Relaxed structures: Fm-3m Ag(111) on P-421c Pd4Se(110)

12 cells of Ag(111) on 2 of Pd4Se(110), with [10-1] along [001]; the film is strained by −0.9% and −1.7% in the plane and +1.1% along its normal. The learned potential PET-MAD placed the film on the substrate, for up to three pairs of terminations. DFT then relaxed up to 6 Å on each side of the interface, with the rest of the substrate held and the rest of the film rigid, and the same atoms of each slab alone.

The interface (Ag60Pd64Se16), relaxed in r2SCAN+rVV10:
140
Lattice="5.6772 0 0 0 14.8635 0 0 0 38.4" pbc="T T F"
Pd 2.008 1.435 6.731
Pd 4.843 2.279 6.73
Pd 2.008 8.867 6.731
Pd 4.843 9.711 6.73
Se 2.865 3.752 6.865
Se 0.03 7.4 6.857
Se 2.865 11.184 6.865
Se 0.03 14.832 6.857
Pd 4.786 5.223 7.523
Pd 1.951 5.933 7.524
Pd 4.786 12.655 7.523
Pd 1.951 13.364 7.524
Pd 3.823 0.418 8.5
Pd 0.981 3.301 8.498
Pd 3.823 7.85 8.5
Pd 0.981 10.733 8.498
Pd 0.903 0.475 9.196
Pd 3.744 3.244 9.197
Pd 0.903 7.907 9.196
Pd 3.744 10.675 9.197
Pd 1.975 5.209 10.233
Pd 4.813 5.937 10.235
Pd 1.975 12.641 10.233
Pd 4.813 13.369 10.235
Se 2.826 0.016 10.7
Se 5.668 3.7 10.701
Se 2.826 7.448 10.7
Se 5.668 11.131 10.701
Pd 4.795 1.47 11.209
Pd 1.958 2.245 11.212
Pd 4.795 8.902 11.209
Pd 1.958 9.677 11.212
Pd 3.719 4.236 12.177
Pd 0.88 6.912 12.177
Pd 3.719 11.668 12.177
Pd 0.88 14.343 12.177
Pd 0.88 4.236 12.945
Pd 3.719 6.912 12.945
Pd 0.88 11.668 12.945
Pd 3.719 14.343 12.945
Pd 1.958 1.474 13.899
Pd 4.797 2.242 13.899
Pd 1.958 8.905 13.899
Pd 4.797 9.674 13.899
Se 0 0 14.419
Se 2.839 3.716 14.419
Se 0 7.432 14.419
Se 2.839 11.148 14.419
Pd 4.797 5.19 14.939
Pd 1.958 5.958 14.939
Pd 4.797 12.621 14.939
Pd 1.958 13.39 14.939
Pd 3.676 0.434 15.935
Pd 3.781 7.923 15.868
Pd 0.944 10.668 15.878
Pd 0.839 3.293 15.952
Pd 1.049 8.01 16.637
Pd 3.885 10.582 16.644
Pd 0.749 0.643 16.67
Pd 3.597 3.086 16.672
Pd 5.09 5.957 17.528
Pd 2.14 5.25 17.616
Pd 2.241 12.637 17.554
Pd 4.971 13.327 17.58
Se 2.609 0.127 18.116
Se 5.438 3.626 18.141
Se 3.056 7.449 18.128
Se 0.226 11.15 18.149
Pd 5.06 8.896 18.667
Pd 2.224 9.698 18.681
Pd 4.556 1.438 18.831
Pd 1.71 2.296 18.827
Pd 0.7 14.475 19.687
Pd 3.526 4.087 19.754
Pd 1.356 7.285 19.817
Pd 4.215 11.28 19.857
Pd 0.729 4.716 20.047
Pd 3.587 13.85 19.983
Pd 4.358 6.657 20.054
Pd 1.534 11.919 20.106
Ag 3.247 1.73 21.384
Ag 0.411 1.869 21.388
Ag 4.599 9.133 21.614
Ag 1.762 9.35 21.634
Ag 1.876 14.191 22.138
Ag 4.701 4.217 22.215
Ag 0.286 6.699 22.246
Ag 4.801 14.327 22.245
Ag 1.941 4.11 22.281
Ag 3.016 6.76 22.264
Ag 0.2 11.671 22.318
Ag 3.147 11.737 22.301
Ag 1.803 1.158 24.261
Ag 4.645 1.147 24.434
Ag 0.34 8.561 24.354
Ag 3.178 8.565 24.392
Ag 3.239 13.525 24.547
Ag 0.389 3.558 24.555
Ag 3.246 3.552 24.59
Ag 1.739 6.046 24.595
Ag 4.575 6.057 24.561
Ag 1.75 10.984 24.562
Ag 4.58 10.982 24.606
Ag 0.414 13.511 24.568
Ag 0.36 0.292 26.9
Ag 3.199 0.292 26.9
Ag 1.78 2.769 26.9
Ag 4.618 2.769 26.9
Ag 0.36 5.246 26.9
Ag 3.199 5.246 26.9
Ag 1.78 7.724 26.9
Ag 4.618 7.724 26.9
Ag 0.36 10.201 26.9
Ag 3.199 10.201 26.9
Ag 1.78 12.678 26.9
Ag 4.618 12.678 26.9
Ag 0.361 1.937 29.275
Ag 3.2 1.937 29.275
Ag 1.781 4.414 29.275
Ag 4.619 4.414 29.275
Ag 0.361 6.891 29.275
Ag 3.2 6.891 29.275
Ag 1.781 9.368 29.275
Ag 4.619 9.368 29.275
Ag 0.361 11.846 29.275
Ag 3.2 11.846 29.275
Ag 1.781 14.323 29.275
Ag 4.619 14.323 29.275
Ag 1.781 1.111 31.663
Ag 4.619 1.111 31.663
Ag 0.361 3.589 31.663
Ag 3.2 3.589 31.663
Ag 1.781 6.066 31.663
Ag 4.619 6.066 31.663
Ag 0.361 8.543 31.663
Ag 3.2 8.543 31.663
Ag 1.781 11.02 31.663
Ag 4.619 11.02 31.663
Ag 0.361 13.498 31.663
Ag 3.2 13.498 31.663

The strained slab of Fm-3m Ag(111) alone (Ag60), relaxed in r2SCAN+rVV10:
60
Lattice="5.6772 0 0 0 14.8635 0 0 0 23.04" pbc="T T F"
Ag 0.362 1.945 6.755
Ag 3.201 1.944 6.754
Ag 1.781 4.421 6.755
Ag 4.619 4.42 6.755
Ag 0.36 6.899 6.755
Ag 3.199 6.898 6.754
Ag 1.781 9.376 6.756
Ag 4.619 9.375 6.755
Ag 0.361 11.853 6.755
Ag 3.2 11.853 6.755
Ag 1.781 14.331 6.755
Ag 4.62 14.33 6.755
Ag 1.786 1.11 9.149
Ag 4.624 1.11 9.149
Ag 0.365 3.587 9.149
Ag 3.204 3.587 9.149
Ag 1.784 6.064 9.149
Ag 4.624 6.064 9.15
Ag 0.367 8.542 9.15
Ag 3.205 8.541 9.149
Ag 1.786 11.019 9.149
Ag 4.625 11.019 9.149
Ag 0.367 13.496 9.149
Ag 3.206 13.496 9.149
Ag 0.366 0.272 11.522
Ag 3.205 0.272 11.522
Ag 1.786 2.75 11.522
Ag 4.624 2.75 11.522
Ag 0.366 5.227 11.522
Ag 3.205 5.227 11.522
Ag 1.786 7.704 11.522
Ag 4.624 7.704 11.522
Ag 0.366 10.181 11.522
Ag 3.205 10.181 11.522
Ag 1.786 12.659 11.522
Ag 4.624 12.659 11.522
Ag 0.368 1.917 13.898
Ag 3.206 1.917 13.898
Ag 1.787 4.394 13.898
Ag 4.625 4.394 13.898
Ag 0.368 6.872 13.898
Ag 3.206 6.872 13.898
Ag 1.787 9.349 13.898
Ag 4.625 9.349 13.898
Ag 0.368 11.826 13.898
Ag 3.206 11.826 13.898
Ag 1.787 14.303 13.898
Ag 4.625 14.303 13.898
Ag 1.787 1.092 16.286
Ag 4.626 1.092 16.286
Ag 0.368 3.569 16.286
Ag 3.206 3.569 16.286
Ag 1.787 6.046 16.286
Ag 4.626 6.046 16.286
Ag 0.368 8.524 16.286
Ag 3.206 8.524 16.286
Ag 1.787 11.001 16.286
Ag 4.626 11.001 16.286
Ag 0.368 13.478 16.286
Ag 3.206 13.478 16.286

The interface (Ag60Pd64Se16), relaxed in r2SCAN+rVV10:
140
Lattice="5.6772 0 0 0 14.8635 0 0 0 38.4" pbc="T T F"
Pd 1.356 0.383 6.711
Pd 4.197 3.342 6.712
Pd 1.356 7.814 6.711
Pd 4.197 10.774 6.712
Se 3.842 0.204 7.215
Se 1.004 3.515 7.221
Se 3.842 7.636 7.215
Se 1.004 10.947 7.221
Pd 2.533 5.466 7.441
Pd 5.37 5.689 7.445
Pd 2.533 12.898 7.441
Pd 5.37 13.121 7.445
Pd 5.481 1.711 8.487
Pd 2.644 2.008 8.488
Pd 5.481 9.143 8.487
Pd 2.644 9.44 8.488
Pd 3.991 4.268 9.371
Pd 1.156 6.882 9.371
Pd 3.991 11.7 9.371
Pd 1.156 14.314 9.371
Pd 1.04 4.081 9.749
Pd 1.04 11.513 9.749
Pd 3.883 7.066 9.751
Pd 3.883 14.498 9.751
Pd 1.961 1.468 11.031
Pd 4.8 2.248 11.03
Pd 1.961 8.9 11.031
Pd 4.8 9.68 11.03
Se 0 0 11.44
Se 2.839 3.716 11.44
Se 0 7.432 11.44
Se 2.839 11.148 11.44
Pd 4.797 5.19 11.96
Pd 1.958 5.958 11.96
Pd 4.797 12.621 11.96
Pd 1.958 13.39 11.96
Pd 3.719 0.52 12.914
Pd 0.88 3.196 12.914
Pd 3.719 7.952 12.914
Pd 0.88 10.628 12.914
Pd 0.88 0.52 13.682
Pd 3.719 3.196 13.682
Pd 0.88 7.952 13.682
Pd 3.719 10.628 13.682
Pd 1.958 5.19 14.636
Pd 4.797 5.958 14.636
Pd 1.958 12.621 14.636
Pd 4.797 13.39 14.636
Se 5.667 3.731 15.16
Se 2.839 7.429 15.167
Se 0.001 11.149 15.166
Se 2.829 14.848 15.158
Pd 4.798 1.441 15.586
Pd 1.959 2.275 15.589
Pd 4.796 8.893 15.673
Pd 1.956 9.683 15.674
Pd 3.695 4.257 16.618
Pd 0.857 14.322 16.614
Pd 0.892 6.926 16.653
Pd 3.732 11.648 16.651
Pd 0.912 4.279 17.42
Pd 3.751 6.87 17.434
Pd 0.915 11.707 17.43
Pd 3.751 14.295 17.418
Pd 1.985 1.453 18.131
Pd 4.824 2.258 18.126
Pd 1.942 8.943 18.322
Pd 4.777 9.625 18.321
Se 0.071 0.054 18.861
Se 2.904 3.653 18.866
Se 0.102 7.376 18.918
Se 2.943 11.194 18.916
Pd 4.772 5.105 19.582
Pd 1.853 5.761 19.649
Pd 4.693 12.809 19.646
Pd 1.935 13.467 19.587
Pd 3.704 0.753 20.089
Pd 0.852 2.945 20.101
Pd 3.644 7.773 20.068
Pd 0.805 10.798 20.056
Ag 3.472 4.309 21.973
Ag 0.627 14.237 21.985
Ag 2.152 1.782 22.188
Ag 4.986 1.898 22.199
Ag 0.658 4.437 22.233
Ag 2.111 6.836 22.183
Ag 4.933 6.77 22.199
Ag 0.64 9.204 22.183
Ag 3.478 9.351 22.198
Ag 4.947 11.716 22.176
Ag 2.087 11.782 22.201
Ag 3.491 14.118 22.222
Ag 0.685 0.993 24.529
Ag 3.532 1 24.544
Ag 2.1 3.48 24.509
Ag 4.926 3.495 24.537
Ag 3.508 5.934 24.533
Ag 4.917 8.432 24.55
Ag 4.947 13.391 24.536
Ag 0.678 5.978 24.577
Ag 2.092 8.436 24.557
Ag 0.673 10.904 24.551
Ag 3.513 10.935 24.561
Ag 2.076 13.399 24.555
Ag 2.095 0.185 26.922
Ag 4.933 0.185 26.922
Ag 0.675 2.662 26.922
Ag 3.514 2.662 26.922
Ag 2.095 5.139 26.922
Ag 4.933 5.139 26.922
Ag 0.675 7.617 26.922
Ag 3.514 7.617 26.922
Ag 2.095 10.094 26.922
Ag 4.933 10.094 26.922
Ag 0.675 12.571 26.922
Ag 3.514 12.571 26.922
Ag 2.096 1.83 29.297
Ag 4.934 1.83 29.297
Ag 0.676 4.307 29.297
Ag 3.515 4.307 29.297
Ag 2.096 6.784 29.297
Ag 4.934 6.784 29.297
Ag 0.676 9.261 29.297
Ag 3.515 9.261 29.297
Ag 2.096 11.739 29.297
Ag 4.934 11.739 29.297
Ag 0.676 14.216 29.297
Ag 3.515 14.216 29.297
Ag 0.676 1.004 31.685
Ag 3.515 1.004 31.685
Ag 2.096 3.482 31.685
Ag 4.934 3.482 31.685
Ag 0.676 5.959 31.685
Ag 3.515 5.959 31.685
Ag 2.096 8.436 31.685
Ag 4.934 8.436 31.685
Ag 0.676 10.914 31.685
Ag 3.515 10.914 31.685
Ag 2.096 13.391 31.685
Ag 4.934 13.391 31.685

The interface (Ag60Pd64Se16), relaxed in r2SCAN+rVV10:
140
Lattice="5.6772 0 0 0 14.8635 0 0 0 38.4" pbc="T T F"
Pd 3.977 0.846 6.561
Pd 1.161 2.871 6.563
Pd 3.977 8.278 6.561
Pd 1.161 10.303 6.563
Pd 0.905 0.323 7.211
Pd 3.757 3.401 7.205
Pd 0.905 7.755 7.211
Pd 3.757 10.833 7.205
Pd 1.933 5.196 8.079
Pd 4.769 5.951 8.08
Pd 1.933 12.628 8.079
Pd 4.769 13.383 8.08
Se 2.885 0 8.515
Se 0.054 3.716 8.515
Se 2.885 7.431 8.515
Se 0.054 11.148 8.515
Pd 4.878 1.501 9.151
Pd 2.044 2.22 9.154
Pd 4.878 8.933 9.151
Pd 2.044 9.652 9.154
Pd 3.761 4.25 10.093
Pd 0.921 6.901 10.091
Pd 3.761 11.682 10.093
Pd 0.921 14.333 10.091
Pd 0.891 4.204 10.811
Pd 3.732 6.946 10.81
Pd 0.891 11.636 10.811
Pd 3.732 14.378 10.81
Pd 1.958 1.474 11.783
Pd 4.797 2.242 11.783
Pd 1.958 8.905 11.783
Pd 4.797 9.674 11.783
Se 0 0 12.303
Se 2.839 3.716 12.303
Se 0 7.432 12.303
Se 2.839 11.148 12.303
Pd 4.797 5.19 12.823
Pd 1.958 5.958 12.823
Pd 4.797 12.621 12.823
Pd 1.958 13.39 12.823
Pd 3.719 0.52 13.776
Pd 0.88 3.196 13.776
Pd 3.719 7.952 13.776
Pd 0.88 10.628 13.776
Pd 0.88 0.52 14.545
Pd 3.719 3.196 14.545
Pd 0.88 7.952 14.545
Pd 3.719 10.628 14.545
Pd 1.946 5.193 15.482
Pd 4.786 5.948 15.485
Pd 1.988 12.629 15.478
Pd 4.828 13.378 15.481
Se 2.872 0.017 15.989
Se 0.001 3.703 15.982
Se 2.838 7.434 15.977
Se 0.036 11.123 15.987
Pd 4.792 1.532 16.647
Pd 1.946 2.196 16.623
Pd 4.786 8.939 16.603
Pd 1.953 9.597 16.656
Pd 3.715 4.21 17.467
Pd 0.878 6.931 17.468
Pd 3.777 11.612 17.452
Pd 0.943 14.387 17.463
Pd 0.827 4.211 18.218
Pd 3.653 6.944 18.218
Pd 0.953 11.669 18.188
Pd 3.791 14.32 18.194
Pd 2.045 1.393 19.509
Pd 4.858 9.706 19.453
Pd 4.879 2.266 19.559
Se 2.775 3.686 19.643
Se 5.623 7.428 19.642
Pd 2.023 8.86 19.659
Se 2.859 11.148 19.656
Se 0.02 14.837 19.667
Pd 4.647 5.164 20.094
Pd 1.829 5.971 20.121
Pd 4.903 12.526 20.094
Pd 2.057 13.441 20.101
Ag 1.167 2.948 21.919
Ag 3.937 7.886 21.86
Ag 5.36 10.37 22.127
Ag 2.565 0.5 22.159
Ag 4.073 2.955 22.213
Ag 5.396 0.472 22.3
Ag 1.171 7.906 22.28
Ag 2.52 10.37 22.259
Ag 2.81 5.416 22.515
Ag 5.654 5.397 22.506
Ag 0.981 12.804 22.454
Ag 3.814 12.897 22.482
Ag 2.621 2.127 24.552
Ag 5.486 2.134 24.602
Ag 3.982 9.529 24.565
Ag 1.125 9.56 24.629
Ag 1.259 4.564 24.745
Ag 2.582 7.111 24.686
Ag 5.402 7.107 24.669
Ag 2.526 11.998 24.74
Ag 5.357 11.996 24.725
Ag 1.19 14.524 24.681
Ag 4.017 14.547 24.704
Ag 4.091 4.567 24.759
Ag 1.177 1.303 27.059
Ag 4.015 1.303 27.059
Ag 2.596 3.78 27.059
Ag 5.435 3.78 27.059
Ag 1.177 6.257 27.059
Ag 4.015 6.257 27.059
Ag 2.596 8.734 27.059
Ag 5.435 8.734 27.059
Ag 1.177 11.212 27.059
Ag 4.015 11.212 27.059
Ag 2.596 13.689 27.059
Ag 5.435 13.689 27.059
Ag 2.597 0.47 29.435
Ag 5.436 0.47 29.435
Ag 1.178 2.947 29.435
Ag 4.017 2.947 29.435
Ag 2.597 5.425 29.435
Ag 5.436 5.425 29.435
Ag 1.178 7.902 29.435
Ag 4.017 7.902 29.435
Ag 2.597 10.379 29.435
Ag 5.436 10.379 29.435
Ag 1.178 12.856 29.435
Ag 4.017 12.856 29.435
Ag 2.597 2.122 31.823
Ag 5.436 2.122 31.823
Ag 1.178 4.599 31.823
Ag 4.017 4.599 31.823
Ag 2.597 7.077 31.823
Ag 5.436 7.077 31.823
Ag 1.178 9.554 31.823
Ag 4.017 9.554 31.823
Ag 2.597 12.031 31.823
Ag 5.436 12.031 31.823
Ag 1.178 14.508 31.823
Ag 4.017 14.508 31.823
